Relaxed structures from a DFT study of interstitial O in amorphous In-Ga-Zn oxide (In:Ga:Zn = 3:2:1)

They can include metastable forms and reference structures, such as a clean host or a free molecule. Learned potentials proposed many of the starting structures, and made any amorphous part.

A periodic cell (Ga24In36O103Zn12, charge -1, net moment 1 μB), relaxed in r2SCAN:
175
Lattice="12.9878 0 0 0 12.9878 0 0 0 12.9878" pbc="T T T"
O 10.251 11.499 0.122
O 0.555 12.103 0.179
In 0.166 4.522 0.268
O 9.006 9.234 0.428
Ga 10.217 0.331 0.592
O 0.797 2.527 0.618
O 12.406 9.55 0.675
O 2.851 5.784 0.849
Ga 0.436 8.071 0.913
In 2.567 11.855 0.859
Ga 4.241 4.509 1.083
O 5.474 0.599 1.189
In 7.376 1.443 1.267
O 5.606 5.665 1.419
O 10.538 6.761 1.356
O 6.623 8.173 1.444
O 7.466 3.591 1.501
O 0.101 6.311 1.489
Ga 12.433 11.285 1.53
In 5.943 10.189 1.609
In 8.651 7.55 1.671
O 11.652 4.073 1.755
Zn 9.334 10.525 1.847
O 9.365 1.335 1.954
O 3.96 10.821 1.995
O 11.599 12.948 2.048
In 11.86 2.086 2.182
In 2.082 2.502 2.245
O 7.622 11.316 2.205
O 1.608 8.364 2.295
O 2.778 0.465 2.475
O 4.038 3.272 2.484
Ga 11.527 5.732 2.499
O 0.897 11.007 2.738
In 1.977 6.368 2.779
O 10.969 10.58 2.822
O 1.495 4.377 3.031
In 5.634 7.139 3.044
In 4.794 0.642 3.139
Ga 7.379 4.441 3.114
O 7.692 6.252 3.188
O 0.541 1.746 3.475
O 8.954 8.458 3.536
O 5.341 9.255 3.624
O 6.91 1.216 3.652
Zn 9.099 1.69 3.82
Ga 0.862 9.342 3.775
Ga 3.847 10.473 3.828
Zn 10.809 12.295 3.789
O 3.856 6.377 3.855
O 12.369 8.066 3.926
In 1.285 12.769 3.932
Zn 4.104 4.373 4.125
O 8.591 3.544 4.186
O 5.332 11.861 4.236
In 7.418 12.03 4.155
O 10.993 2.401 4.292
O 11.03 5.554 4.269
O 6.023 4.318 4.416
In 10.705 9.147 4.389
O 2.634 9.143 4.566
O 9.21 12.923 4.665
Ga 8.292 7.207 4.823
Ga 10.223 3.994 4.94
Zn 1.164 4.391 4.909
O 2.868 11.712 4.88
O 12.374 12.673 4.899
O 1.25 6.378 5.006
O 4.604 1.412 5.105
O 6.429 7.534 5.278
Zn 12.333 6.746 5.402
Ga 6.1 9.368 5.379
O 0.239 10.126 5.435
In 6.554 2.451 5.452
O 7.607 10.376 5.454
O 2.939 3.741 5.581
In 12.434 1.683 5.726
In 2.962 7.362 5.712
O 10.51 10.724 5.713
O 1.551 0.932 5.848
Ga 3.07 1.934 5.896
O 8.181 5.698 5.973
O 12.921 3.704 6.128
O 9.509 8.004 6.081
Zn 4.614 12.186 6.202
Ga 12.081 11.447 6.292
In 2.016 10.481 6.447
In 6.149 5.636 6.496
O 4.864 10.112 6.465
Zn 9.284 0.276 6.614
O 8.24 1.931 6.611
O 10.285 3.831 6.816
O 4.111 6.055 6.806
O 5.665 3.562 7.041
In 9.028 9.863 6.989
O 11.151 0.518 7.076
O 11.563 6.305 7.143
O 2.53 8.667 7.307
Ga 11.933 4.513 7.428
O 5.88 0.057 7.458
In 9.442 6.222 7.538
In 3.564 4.22 7.663
O 0.287 11.591 7.699
O 3.148 11.825 7.684
O 3.266 1.915 7.758
O 8.803 11.849 7.862
In 1.704 0.33 7.969
Ga 8.875 2.927 8.043
O 0.163 1.76 8.099
Zn 4.214 9.88 8.253
O 7.381 9.592 8.42
O 10.683 9.92 8.426
In 5.242 1.721 8.63
O 6.141 6.209 8.641
O 8.54 4.637 8.655
In 6.777 11.665 8.725
Ga 11.497 1.028 8.89
O 1.899 4.437 8.914
Zn 1.893 8.431 9.104
O 7.192 2.366 9.236
O 12.233 4.287 9.215
O 9.372 7.493 9.189
O 9.934 2.005 9.338
Ga 0.65 2.995 9.415
O 0.288 7.447 9.353
Ga 9.811 11.338 9.402
O 4.668 3.705 9.478
In 11.39 8.282 9.556
O 3.93 8.505 9.647
Ga 0.032 11.295 9.602
In 6.709 4.427 9.658
O 1.684 10.277 9.715
O 11.347 12.342 9.741
Ga 5.046 7.071 9.789
Ga 8.054 8.611 9.83
O 4.997 10.981 9.752
Zn 0.491 5.697 9.928
O 1.236 12.811 10.079
O 8.066 12.36 10.291
O 4.666 0.725 10.392
O 12.381 1.903 10.507
In 3.232 12.141 10.513
O 9.136 9.993 10.706
O 1.879 2.449 10.756
O 6.52 8.03 10.797
O 12.309 9.967 10.791
In 8.028 1.435 10.909
In 3.171 4.16 10.868
O 3.818 6.176 10.93
In 10.837 3.016 11.294
In 4.848 9.638 11.399
O 1.251 4.907 11.525
O 8.851 3.325 11.606
O 6.377 5.048 11.623
O 10.924 7.618 11.556
Zn 1.264 9.734 11.564
O 11.407 4.869 12.036
In 0.678 0.995 12.051
O 3.041 10.643 12.067
In 8.164 11.275 12.197
O 6.618 2.288 12.304
O 1.458 7.948 12.344
In 10.798 9.568 12.298
O 2.852 0.398 12.425
In 4.669 1.476 12.386
Ga 3.045 7.01 12.446
Ga 10.27 6.213 12.534
O 6.237 10.674 12.588
O 8.468 0.34 12.717
O 3.893 3.399 12.676
Ga 7.567 4.104 12.697
In 6.303 6.88 12.702
O 4.511 8.072 12.756
O 11.338 1.624 12.907
O 8.419 6.045 12.938

A periodic cell (Ga24In36O103Zn12, charge -1, net moment 1 μB), relaxed in HSE06:
175
Lattice="12.9878 0 0 0 12.9878 0 0 0 12.9878" pbc="T T T"
O 10.165 11.496 0.102
In 0.172 4.499 0.237
O 0.586 12.104 0.238
O 9.047 9.167 0.453
Ga 10.182 0.316 0.609
O 0.814 2.506 0.612
O 12.394 9.552 0.694
O 2.835 5.803 0.83
In 2.612 11.887 0.848
Ga 0.426 8.068 0.924
Ga 4.223 4.53 1.064
O 5.463 0.657 1.198
In 7.36 1.473 1.229
O 5.578 5.696 1.373
O 10.516 6.696 1.371
O 6.63 8.166 1.439
O 7.445 3.605 1.5
O 0.091 6.291 1.457
In 5.962 10.171 1.595
Ga 12.45 11.268 1.575
O 11.677 4.017 1.718
In 8.647 7.512 1.682
Zn 9.314 10.514 1.812
O 9.294 1.266 1.965
O 3.981 10.821 1.97
O 11.573 12.92 2.054
In 11.891 2.046 2.173
In 2.081 2.487 2.248
O 7.608 11.295 2.218
O 1.585 8.324 2.318
O 2.798 0.458 2.493
O 4.004 3.304 2.46
Ga 11.538 5.664 2.465
In 1.967 6.331 2.765
O 10.931 10.574 2.829
O 0.868 10.983 2.807
O 1.46 4.356 3.02
In 5.623 7.136 3.018
Ga 7.391 4.419 3.136
In 4.811 0.624 3.152
O 7.642 6.239 3.199
O 0.551 1.693 3.454
O 8.925 8.414 3.541
O 5.352 9.25 3.604
O 6.899 1.205 3.706
Zn 9.086 1.678 3.822
O 3.856 6.359 3.821
Ga 0.88 9.312 3.8
Ga 3.867 10.472 3.799
Zn 10.822 12.273 3.828
O 12.359 8.099 3.961
In 1.295 12.754 3.951
Zn 4.12 4.362 4.125
In 7.431 12.027 4.147
O 8.651 3.557 4.153
O 11.095 5.507 4.24
O 5.349 11.848 4.227
O 11.014 2.358 4.265
O 6.035 4.256 4.42
In 10.657 9.12 4.353
O 2.678 9.126 4.549
O 9.211 12.909 4.684
Ga 8.239 7.207 4.842
Ga 10.277 3.961 4.916
Zn 1.166 4.378 4.91
O 2.886 11.702 4.856
O 1.26 6.369 4.987
O 12.386 12.625 4.957
O 4.584 1.371 5.122
O 6.392 7.546 5.287
Zn 12.338 6.74 5.386
Ga 6.097 9.382 5.362
In 6.523 2.419 5.488
O 0.345 10.053 5.505
O 7.61 10.378 5.451
O 2.935 3.715 5.569
In 12.423 1.657 5.736
In 2.97 7.337 5.686
O 10.561 10.664 5.718
O 1.538 0.927 5.855
Ga 3.06 1.919 5.911
O 8.14 5.717 5.996
O 12.897 3.679 6.106
O 9.471 8.005 6.082
Zn 4.636 12.213 6.197
Ga 12.167 11.302 6.271
In 2.138 10.454 6.429
In 6.133 5.629 6.511
O 4.869 10.134 6.46
Zn 9.286 0.306 6.623
O 8.216 1.954 6.631
O 10.267 3.859 6.794
O 4.1 6.012 6.755
O 5.639 3.559 7.043
In 9.036 9.866 6.983
O 11.091 0.739 7.109
O 11.549 6.296 7.115
O 2.583 8.634 7.291
Ga 11.921 4.509 7.401
O 5.883 0.074 7.481
In 9.44 6.231 7.529
In 3.563 4.203 7.654
O 0.251 11.62 7.724
O 3.14 11.841 7.673
O 3.265 1.905 7.764
O 8.828 11.847 7.853
In 1.682 0.314 7.97
Ga 8.891 2.95 8.042
O 0.199 1.761 8.157
Zn 4.279 9.872 8.263
O 7.393 9.618 8.418
O 10.686 9.914 8.431
O 8.524 4.656 8.644
O 6.094 6.206 8.641
In 5.229 1.726 8.654
In 6.8 11.685 8.715
Ga 11.495 1.084 8.915
O 1.92 4.437 8.909
Zn 1.875 8.458 9.063
O 7.17 2.392 9.243
O 12.241 4.298 9.175
O 9.377 7.51 9.176
O 9.925 2.054 9.391
Ga 0.648 3.033 9.434
O 0.272 7.467 9.364
Ga 9.839 11.343 9.383
O 4.657 3.717 9.476
In 6.697 4.441 9.645
In 11.387 8.299 9.576
Ga 0.028 11.313 9.614
O 3.958 8.533 9.657
O 1.665 10.276 9.719
O 11.342 12.378 9.731
Ga 5.054 7.094 9.813
Ga 8.068 8.633 9.822
O 5.015 11.012 9.751
Zn 0.481 5.707 9.907
O 1.238 12.812 10.105
O 8.046 12.408 10.265
O 4.632 0.746 10.402
In 3.232 12.155 10.51
O 12.399 1.949 10.559
O 9.128 10.028 10.699
O 1.908 2.463 10.772
O 6.54 8.04 10.788
O 12.286 9.998 10.808
In 8.028 1.479 10.895
In 3.184 4.218 10.856
O 3.805 6.22 10.946
In 10.827 3.004 11.36
In 4.862 9.672 11.389
O 1.207 4.774 11.464
O 8.852 3.332 11.649
O 6.391 5.079 11.598
O 10.911 7.63 11.561
Zn 1.267 9.749 11.563
O 11.396 4.87 12.04
In 0.682 0.972 12.068
O 3.066 10.678 12.054
In 8.149 11.339 12.139
O 6.602 2.31 12.29
In 10.786 9.573 12.313
O 2.852 0.425 12.434
In 4.658 1.512 12.381
O 1.472 7.983 12.372
Ga 10.265 6.218 12.534
Ga 3.063 7.063 12.469
O 3.901 3.434 12.645
O 6.271 10.667 12.583
O 8.458 0.381 12.682
Ga 7.555 4.131 12.698
In 6.317 6.901 12.689
O 4.538 8.11 12.741
O 11.321 1.597 12.941
O 8.411 6.051 12.936

A periodic cell (Ga24In36O103Zn12, charge -2), relaxed in r2SCAN:
175
Lattice="12.9878 0 0 0 12.9878 0 0 0 12.9878" pbc="T T T"
O 11.207 1.737 0.034
O 10.234 11.505 0.117
In 0.258 4.605 0.246
O 0.585 12.162 0.185
O 9 9.235 0.435
Ga 10.189 0.328 0.61
O 0.822 2.568 0.568
O 12.389 9.589 0.707
In 2.588 11.858 0.837
O 2.891 5.758 0.916
Ga 0.459 8.135 0.947
Ga 4.258 4.471 1.095
O 5.463 0.585 1.176
In 7.355 1.423 1.238
O 10.543 6.769 1.364
O 6.58 8.147 1.413
O 7.541 3.565 1.493
O 5.648 5.597 1.454
O 0.127 6.367 1.523
Ga 12.456 11.329 1.524
In 8.63 7.538 1.644
In 5.926 10.179 1.608
O 11.752 4.118 1.758
Zn 9.328 10.533 1.845
O 9.246 1.127 2.025
O 3.942 10.8 1.992
O 11.61 12.973 2.035
In 11.92 2.114 2.13
In 2.1 2.509 2.213
O 7.6 11.297 2.196
O 1.617 8.401 2.341
O 2.779 0.463 2.461
O 4.076 3.217 2.498
Ga 11.553 5.763 2.505
In 1.996 6.394 2.789
O 10.947 10.617 2.833
O 0.89 11.028 2.755
In 5.635 7.128 3.046
In 4.785 0.676 3.134
O 1.587 4.383 3.069
Ga 7.371 4.434 3.096
O 7.689 6.249 3.182
O 0.565 1.764 3.448
O 8.954 8.445 3.518
O 5.337 9.251 3.619
O 6.875 1.23 3.679
Zn 9.096 1.706 3.835
Ga 0.861 9.373 3.81
Ga 3.843 10.488 3.835
Zn 10.792 12.343 3.768
O 3.869 6.382 3.879
In 1.286 12.789 3.935
O 12.363 8.096 3.963
Zn 4.088 4.365 4.117
In 7.411 12.049 4.136
O 8.607 3.562 4.171
O 5.322 11.867 4.215
O 11.005 2.414 4.262
O 11.041 5.567 4.272
O 6.019 4.313 4.406
In 10.687 9.175 4.38
O 2.642 9.168 4.592
O 9.197 12.932 4.685
Ga 8.298 7.202 4.814
Ga 10.236 4.002 4.936
Zn 1.171 4.406 4.927
O 2.866 11.734 4.9
O 12.359 12.705 4.883
O 1.248 6.395 5.021
O 4.574 1.4 5.122
O 6.436 7.538 5.276
Zn 12.325 6.758 5.419
Ga 6.108 9.376 5.363
O 7.617 10.38 5.426
In 6.53 2.444 5.462
O 0.246 10.174 5.451
O 2.947 3.761 5.607
In 12.41 1.698 5.738
In 2.969 7.375 5.717
O 10.509 10.728 5.731
O 1.524 0.955 5.86
Ga 3.048 1.951 5.907
O 8.188 5.694 5.966
O 12.924 3.715 6.14
O 9.503 8.006 6.076
Zn 4.599 12.208 6.199
Ga 12.062 11.499 6.297
In 6.151 5.633 6.488
O 4.889 10.132 6.467
In 2.007 10.522 6.489
Zn 9.263 0.267 6.626
O 8.239 1.935 6.596
O 10.309 3.796 6.814
O 4.116 6.075 6.829
O 5.662 3.571 7.039
In 9.018 9.862 6.987
O 11.143 0.482 7.077
O 11.545 6.288 7.149
O 2.551 8.691 7.302
O 5.883 0.058 7.449
Ga 11.939 4.507 7.462
In 9.43 6.227 7.544
In 3.564 4.236 7.692
O 0.281 11.612 7.702
O 3.145 11.874 7.714
O 3.254 1.93 7.762
O 8.777 11.838 7.86
In 1.686 0.369 8.002
Ga 8.878 2.92 8.032
O 0.115 1.771 8.11
Zn 4.245 9.782 8.231
O 7.375 9.571 8.415
O 10.654 9.907 8.438
In 5.232 1.71 8.631
O 8.544 4.627 8.645
O 6.175 6.19 8.628
In 6.747 11.649 8.726
Ga 11.48 1.009 8.911
O 1.88 4.475 8.915
Zn 1.878 8.402 9.082
O 7.195 2.356 9.218
O 9.364 7.478 9.205
O 9.915 1.98 9.33
O 12.242 4.29 9.259
O 0.263 7.441 9.315
Ga 0.649 2.982 9.439
Ga 9.782 11.327 9.408
O 4.671 3.667 9.488
In 11.382 8.281 9.564
O 3.913 8.438 9.629
Ga 0.032 11.282 9.603
In 6.709 4.406 9.661
O 1.681 10.242 9.682
O 4.995 10.894 9.734
O 11.327 12.318 9.737
Ga 5.051 7.023 9.775
Ga 8.038 8.596 9.838
Zn 0.524 5.712 9.973
O 1.231 12.759 10.076
O 8.057 12.338 10.278
O 4.751 0.639 10.371
In 3.259 12.092 10.438
O 12.348 1.861 10.549
O 1.894 2.419 10.665
O 9.117 9.977 10.717
O 6.507 8.002 10.796
O 12.308 9.965 10.798
In 8.055 1.433 10.879
In 3.107 4.091 10.866
O 3.882 6.074 10.88
In 10.858 3.026 11.342
In 4.801 9.558 11.412
Zn 1.285 9.726 11.533
O 8.864 3.349 11.564
O 6.402 5.026 11.63
O 10.923 7.627 11.567
O 1.44 5.311 11.659
In 0.855 1.029 11.956
O 11.473 4.889 12.035
O 3.048 10.645 12.039
In 8.137 11.265 12.192
In 4.703 1.461 12.338
O 6.639 2.286 12.287
Ga 2.884 6.817 12.334
In 10.799 9.578 12.308
O 2.917 0.372 12.394
O 1.455 8.012 12.386
Ga 10.301 6.212 12.545
O 6.212 10.627 12.575
O 8.464 0.338 12.675
O 3.886 3.365 12.688
Ga 7.618 4.12 12.699
In 6.21 6.838 12.698
O 4.394 7.944 12.69
O 8.445 6.026 12.937

A periodic cell (Ga24In36O103Zn12, charge -2), relaxed in HSE06:
175
Lattice="12.9878 0 0 0 12.9878 0 0 0 12.9878" pbc="T T T"
O 11.181 1.72 0.083
O 10.152 11.498 0.095
In 0.267 4.6 0.228
O 0.626 12.173 0.238
O 9.04 9.17 0.457
Ga 10.157 0.309 0.632
O 0.843 2.569 0.555
O 12.388 9.599 0.718
In 2.637 11.893 0.821
O 2.876 5.774 0.909
Ga 0.456 8.137 0.958
Ga 4.241 4.487 1.079
O 5.459 0.64 1.183
In 7.345 1.452 1.19
O 5.622 5.623 1.413
O 10.524 6.713 1.379
O 6.584 8.14 1.405
O 7.518 3.576 1.489
O 0.117 6.361 1.506
In 5.942 10.162 1.594
Ga 12.484 11.323 1.558
O 11.779 4.077 1.733
In 8.624 7.502 1.653
Zn 9.311 10.52 1.814
O 9.173 1.057 2.035
O 3.96 10.803 1.968
O 11.583 12.942 2.039
In 11.94 2.083 2.125
In 2.097 2.5 2.215
O 7.587 11.27 2.208
O 1.599 8.368 2.366
O 2.804 0.461 2.478
O 4.043 3.25 2.481
Ga 11.564 5.709 2.482
In 1.986 6.363 2.782
O 10.911 10.604 2.841
O 0.86 11.009 2.826
In 5.624 7.123 3.022
In 4.805 0.662 3.145
O 1.546 4.367 3.062
Ga 7.388 4.412 3.118
O 7.643 6.235 3.189
O 0.573 1.712 3.413
O 8.927 8.399 3.521
O 5.345 9.248 3.596
O 6.869 1.219 3.735
Zn 9.082 1.693 3.83
Ga 0.878 9.346 3.837
Ga 3.86 10.49 3.808
Zn 10.809 12.315 3.806
O 3.87 6.368 3.85
O 12.355 8.126 4
In 1.299 12.781 3.951
O 8.674 3.574 4.131
Zn 4.106 4.358 4.123
In 7.426 12.048 4.122
O 11.026 2.369 4.245
O 5.337 11.857 4.207
O 11.102 5.525 4.253
In 10.641 9.146 4.346
O 6.035 4.255 4.409
O 2.684 9.155 4.579
O 9.201 12.917 4.697
Ga 8.248 7.2 4.83
Ga 10.293 3.97 4.918
Zn 1.171 4.397 4.934
O 2.883 11.724 4.883
O 12.376 12.656 4.94
O 1.258 6.39 5.013
O 4.555 1.371 5.133
O 6.402 7.55 5.28
Ga 6.108 9.391 5.34
Zn 12.33 6.754 5.411
O 7.622 10.383 5.417
In 6.496 2.416 5.497
O 0.349 10.097 5.524
O 2.943 3.745 5.599
In 2.978 7.357 5.693
O 10.557 10.669 5.735
In 12.393 1.669 5.763
O 1.512 0.961 5.857
Ga 3.04 1.945 5.919
O 8.146 5.711 5.988
O 12.895 3.693 6.122
O 9.467 8.004 6.077
Zn 4.621 12.229 6.196
Ga 12.149 11.352 6.269
In 6.135 5.629 6.506
O 4.901 10.15 6.462
In 2.12 10.506 6.484
Zn 9.259 0.292 6.63
O 8.212 1.959 6.609
O 10.291 3.824 6.801
O 4.106 6.043 6.785
O 5.633 3.574 7.039
In 9.023 9.863 6.979
O 11.08 0.678 7.111
O 11.53 6.28 7.132
O 2.611 8.669 7.291
Ga 11.929 4.503 7.446
O 5.883 0.074 7.472
In 9.425 6.23 7.537
In 3.563 4.228 7.689
O 0.252 11.636 7.719
O 3.135 11.903 7.708
O 3.249 1.926 7.765
O 8.791 11.831 7.847
In 1.665 0.362 7.995
Ga 8.882 2.94 8.03
O 0.14 1.769 8.15
Zn 4.333 9.729 8.233
O 7.382 9.59 8.413
O 10.65 9.901 8.444
O 8.522 4.642 8.635
O 6.127 6.183 8.631
In 5.214 1.716 8.652
In 6.764 11.663 8.715
Ga 11.461 1.058 8.934
O 1.897 4.485 8.912
Zn 1.865 8.43 9.045
O 7.167 2.377 9.223
O 12.264 4.301 9.231
O 9.366 7.491 9.192
O 0.248 7.466 9.313
O 9.886 2.016 9.373
Ga 0.652 2.999 9.446
Ga 9.794 11.331 9.391
O 4.655 3.674 9.489
In 11.376 8.296 9.581
O 3.93 8.446 9.643
Ga 0.018 11.301 9.608
In 6.69 4.412 9.651
O 1.657 10.247 9.684
O 5.013 10.904 9.722
O 11.316 12.344 9.722
Ga 5.054 7.027 9.81
Ga 8.047 8.611 9.831
Zn 0.527 5.727 9.949
O 1.243 12.76 10.088
O 8.045 12.373 10.252
O 4.723 0.647 10.374
In 3.267 12.092 10.411
O 12.336 1.882 10.582
O 1.883 2.451 10.679
O 9.106 10.001 10.712
O 6.519 8.009 10.789
O 12.287 9.992 10.811
In 8.065 1.472 10.858
In 3.097 4.116 10.86
O 3.877 6.086 10.902
In 10.852 3.012 11.417
In 4.814 9.581 11.404
Zn 1.287 9.747 11.536
O 8.871 3.353 11.605
O 6.423 5.055 11.607
O 1.428 5.326 11.65
O 10.916 7.636 11.571
In 0.89 1.041 11.95
O 11.467 4.887 12.043
O 3.072 10.679 12.016
In 8.123 11.319 12.14
In 4.7 1.492 12.327
O 6.629 2.301 12.263
Ga 2.889 6.845 12.343
In 10.789 9.581 12.323
O 2.928 0.401 12.4
O 1.468 8.043 12.409
Ga 10.3 6.217 12.547
O 8.461 0.375 12.64
O 6.241 10.62 12.569
O 3.898 3.391 12.663
Ga 7.617 4.15 12.699
In 6.212 6.852 12.689
O 4.409 7.968 12.667
O 8.444 6.028 12.936
